Relaxed structures: In0.4375Ga0.5625P/ZnSe on GaAs(110)

Each layer is strained to the substrate's lattice, and an alloy is one quasirandom cell.

A superlattice of the two layers (Ga18In14P32Se32Zn32), relaxed in r2SCAN:
128
Lattice="7.9917 0 0 0 11.302 0 0 0 31.8606" pbc="T T T"
P 2.095 4.209 0.918
P 2.001 9.82 0.895
P 5.996 9.775 0.906
P 5.9 4.136 1.054
Ga 4.007 5.536 1.127
In 7.979 5.563 1.078
In 4.018 11.275 1.066
In 7.975 11.274 1.071
In 2.02 8.494 3.026
P 4.1 1.444 3.118
P 7.889 1.466 3.108
In 2.011 2.876 3.065
Ga 5.981 2.868 3.067
P 3.995 6.909 3.061
P 0.004 6.996 3.143
In 5.974 8.486 3.066
Ga 4.027 0.089 5.045
Ga 7.957 0.096 5.045
P 5.995 4.255 5.012
Ga 4.031 5.621 5.049
Ga 7.956 5.63 5.049
P 2.007 10.124 4.981
P 1.996 4.369 5.114
P 5.98 10.008 5.116
P 0.004 1.573 6.905
P 3.997 1.551 6.893
Ga 2.016 2.888 6.942
Ga 5.983 2.871 6.945
P 7.89 7.091 6.889
In 2.023 8.476 6.912
Ga 5.981 8.474 6.937
P 4.108 7.005 6.975
In 7.958 0.067 8.947
P 2.099 4.24 8.872
Ga 4.04 5.603 8.929
P 5.995 9.793 8.877
In 4.034 0.07 8.954
P 5.911 4.134 8.97
In 7.967 5.624 8.956
P 2.001 9.906 8.973
In 2.018 2.879 11.016
Ga 5.98 2.868 11
P 4 6.874 10.951
In 2.028 8.467 11.025
In 5.976 8.458 11.02
P 4.108 1.442 11.083
P 7.887 1.476 11.051
P 0.009 6.965 11.098
P 5.995 4.255 12.94
P 2.004 10.137 12.944
Ga 4.031 0.096 13.018
Ga 7.96 0.104 12.981
Ga 4.031 5.629 12.967
Ga 7.957 5.632 13.027
P 5.992 10.015 13.044
P 1.998 4.361 13.078
Ga 1.998 2.801 14.839
Ga 5.994 2.784 14.796
P 4.097 7.056 14.85
In 1.991 8.455 14.824
Ga 5.995 8.45 14.815
P 0 1.488 14.897
P 3.997 1.494 14.915
P 7.886 7.053 14.903
Zn 4.019 5.699 16.746
Zn 4.012 0.095 16.778
Zn 7.97 0.094 16.767
Se 5.99 4.195 16.849
Zn 7.964 5.689 16.784
Se 1.997 4.24 16.866
Se 5.99 9.881 16.852
Se 1.996 9.968 16.979
Se 3.991 7.027 18.831
Se 7.987 7.033 18.848
Se 3.994 1.394 18.868
Se 7.981 1.394 18.861
Zn 1.992 2.802 18.862
Zn 5.986 2.8 18.871
Zn 1.995 8.444 18.896
Zn 5.986 8.445 18.851
Se 1.99 4.223 20.848
Zn 3.987 5.636 20.845
Zn 7.985 5.634 20.849
Se 5.986 9.864 20.839
Zn 7.983 11.279 20.849
Se 5.986 4.228 20.851
Se 1.992 9.867 20.875
Zn 3.99 11.277 20.851
Se 3.991 1.395 22.838
Se 7.984 1.394 22.842
Zn 1.992 2.804 22.839
Zn 5.987 2.808 22.845
Se 7.985 7.043 22.842
Zn 5.986 8.453 22.838
Se 3.991 7.039 22.85
Zn 1.993 8.449 22.86
Se 1.994 4.215 24.833
Se 5.991 4.21 24.85
Zn 7.986 5.623 24.829
Se 1.996 9.87 24.843
Se 5.99 9.867 24.83
Zn 3.995 11.279 24.826
Zn 7.987 11.279 24.834
Zn 3.995 5.625 24.852
Se 0.001 1.378 26.836
Se 3.997 1.386 26.818
Zn 1.997 2.792 26.821
Zn 5.997 2.794 26.85
Se -0.001 7.045 26.813
Zn 2.001 8.45 26.83
Zn 5.993 8.454 26.825
Se 3.999 7.039 26.855
Se 2.001 4.216 28.801
Se 5.997 4.209 28.847
Zn 0.001 5.608 28.785
Zn 4.001 5.612 28.849
Se 2.007 9.841 28.834
Se 5.994 9.844 28.832
Zn 4 11.25 28.79
Zn 0.005 11.258 28.83
Se 4.002 1.436 30.732
Se 0.001 1.482 30.765
Se 0.001 7.059 30.755
Zn 2.028 2.894 30.869
Zn 5.97 2.897 30.936
Se 4.005 6.965 30.91
Zn 2.024 8.471 30.879
Zn 5.974 8.463 30.868
